Relaxed surfaces of HfW2O8 (P2/c)

Miller indices refer to the conventional cell with roughly a = 5.0 Å, b = 5.9 Å, c = 10.7 Å, beta = 117.3°. A slab's termination, or an adsorbate's site, needn't be the most stable one. Unless it was free, the lattice is the bulk crystal's, which may come from another functional.

A (010) slab (4 Hf, 32 O and 8 W atoms), relaxed in r2SCAN:
44
Lattice="4.9462 0 0 -0.0993 9.545 0 0 0 25.4916" pbc="T T F"
O 3.201 5.482 6.657
O 4.069 8.836 6.657
O 2.048 1.057 7.526
O 0.375 3.715 7.526
W 3.944 4.787 8.017
W 3.326 9.53 8.017
O 4.563 1.128 8.805
Hf 1.212 2.386 8.843
O 2.807 3.644 8.805
O 4.413 6.064 9.204
O 2.857 8.254 9.204
O 1.906 1.183 10.432
O 0.517 3.589 10.432
O 1.966 5.946 10.745
O 0.358 8.372 10.745
Hf 3.635 7.159 10.767
W 1.198 0.158 11.718
W 1.226 4.614 11.718
O 4.676 1.065 12.135
O 2.693 3.708 12.135
O 4.517 5.756 12.111
O 2.753 8.562 12.111
O 2.094 0.983 13.38
O 0.33 3.789 13.38
O 2.154 5.837 13.357
O 0.171 8.48 13.357
W 3.621 4.931 13.774
W 3.649 9.387 13.774
O 4.489 1.173 14.747
Hf 1.212 2.386 14.725
O 2.881 3.599 14.747
O 4.33 5.956 15.059
O 2.941 8.362 15.059
O 1.99 1.291 16.288
O 0.434 3.481 16.288
Hf 3.635 7.159 16.649
O 2.04 5.901 16.687
O 0.284 8.417 16.687
W 1.521 0.015 17.475
W 0.903 4.758 17.475
O 4.472 5.83 17.965
O 2.799 8.488 17.965
O 0.778 0.709 18.835
O 1.646 4.063 18.835

A (011) slab (6 Hf, 48 O and 12 W atoms), relaxed in r2SCAN:
66
Lattice="4.9462 0 0 -0.0993 11.2027 0 0 0 30.1941" pbc="T T F"
O 3.171 9.314 7.167
O 1.713 4.546 7.35
O 0.213 2.554 8.575
W 3.902 9.455 8.689
W 1.039 4.166 8.849
O 0.391 8.341 8.775
O 4.323 0.009 9.013
O 4.522 5.232 8.996
O 2.582 3.404 9.861
O 2.819 8.708 9.92
Hf 3.902 1.797 9.992
O 1.988 5.762 10.073
O 2.135 0.601 10.334
Hf 1.178 7.655 10.524
O 4.795 3.602 10.938
W 3.597 4.995 10.874
O 4.475 6.55 11.161
O 0.586 9.563 11.264
O 4.732 1.032 11.68
W 1.348 11.082 11.839
O 1.859 7.503 12.505
O 2.367 1.739 12.619
O 3.045 4.776 12.581
O 2.801 10.496 12.671
W 3.809 1.164 13.51
O 0.525 0.01 13.735
O 4.433 2.759 13.995
O 0.447 5.63 13.976
O 4.662 8.274 14.034
W 1.18 7.277 14.137
Hf 3.69 4.638 14.567
O 3.042 0.533 15.013
O 2.85 6.505 15.045
O 2.096 8.845 15.15
O 2.004 3.614 15.181
Hf 1.256 10.712 15.627
W 3.766 8.073 16.058
O 0.612 1.388 16.2
O 0.285 7.076 16.161
O 4.499 9.72 16.218
O 4.52 4.138 16.459
W 1.237 2.983 16.684
O 2.145 4.854 17.523
O 2.678 2.408 17.575
O 1.902 10.574 17.613
O 3.087 7.847 17.689
W 3.598 4.268 18.356
O 0.314 3.116 18.514
O 4.36 5.787 18.93
O 0.471 8.8 19.033
O 0.25 0.545 19.256
W 1.349 10.355 19.32
Hf 3.768 7.695 19.67
O 2.911 3.547 19.86
O 2.958 9.588 20.121
Hf 1.143 2.351 20.202
O 2.463 0.743 20.333
O 2.127 6.641 20.274
O 0.722 4.138 21.181
O 0.424 10.118 21.198
W 3.907 11.184 21.345
O 4.555 7.008 21.42
W 1.045 5.895 21.505
O 4.833 1.593 21.619
O 3.233 10.804 22.844
O 1.775 6.035 23.027

A (100) slab (6 Hf, 48 O and 12 W atoms), relaxed in r2SCAN:
66
Lattice="5.8645 0 0 0 10.7052 0 0 0 26.6536" pbc="T T F"
O 3.236 4.978 7.608
O 2.629 10.331 7.608
O 1.039 2.312 7.666
O 0.41 5.028 7.735
O 4.826 7.665 7.666
O 5.455 10.381 7.735
W 1.797 3.934 8.129
W 4.067 9.287 8.129
O 3.444 2.459 8.282
O 2.42 7.811 8.282
Hf 1.181 0.557 8.697
Hf 4.684 5.909 8.697
O 1.892 3.971 9.842
O 3.973 9.324 9.842
O 5.411 1.376 9.903
O 4.751 4.125 9.875
O 0.454 6.729 9.903
O 1.114 9.477 9.875
W 4.042 2.483 9.959
W 1.823 7.836 9.959
O 2.38 1.296 10.341
O 3.484 6.648 10.341
O 3.62 2.699 11.914
O 2.245 8.052 11.914
O 0.641 2.769 12.192
O 5.223 8.122 12.192
W 1.913 1.521 12.307
W 3.951 6.873 12.307
O 0.921 0.02 12.362
O 4.944 5.372 12.362
O 3.534 0.052 12.62
O 2.331 5.404 12.62
Hf 4.932 3.55 13.327
Hf 0.933 8.902 13.327
O 2.331 1.695 14.033
O 3.534 7.048 14.033
W 3.951 0.227 14.346
O 4.944 1.727 14.291
W 1.913 5.579 14.346
O 0.921 7.08 14.291
O 0.641 4.331 14.462
O 5.223 9.683 14.462
O 3.62 4.4 14.739
O 2.245 9.753 14.739
O 3.484 0.452 16.313
O 2.38 5.804 16.313
W 4.042 4.617 16.695
W 1.823 9.969 16.695
O 0.454 0.371 16.75
O 4.751 2.975 16.779
O 1.892 3.129 16.812
O 5.411 5.724 16.75
O 1.114 8.328 16.779
O 3.973 8.481 16.812
Hf 4.684 1.19 17.957
Hf 1.181 6.543 17.957
O 3.444 4.641 18.372
O 2.42 9.994 18.372
W 1.797 3.165 18.525
W 4.067 8.518 18.525
O 0.41 2.072 18.919
O 5.455 7.424 18.919
O 3.236 2.122 19.045
O 1.039 4.788 18.988
O 2.629 7.474 19.045
O 4.826 10.14 18.988
